Relaxed crystal structures

LaP7 (P21/c), relaxed in HSE06:
{"group": "P2_1/c", "cell": {"a": 7.017, "b": 11.675, "c": 10.295, "beta": 129.64}, "sites": [["La", "4e", 0.1136, 0.1509, 0.2164], ["P", "4e", 0.1621, 0.012, 0.5083], ["P", "4e", 0.2665, 0.5998, 0.6788], ["P", "4e", 0.2874, 0.7192, 0.2497], ["P", "4e", 0.2968, 0.6619, 0.0495], ["P", "4e", 0.3137, 0.0346, 0.9087], ["P", "4e", 0.3151, 0.1893, 0.0285], ["P", "4e", 0.3625, 0.1145, 0.7379]]}
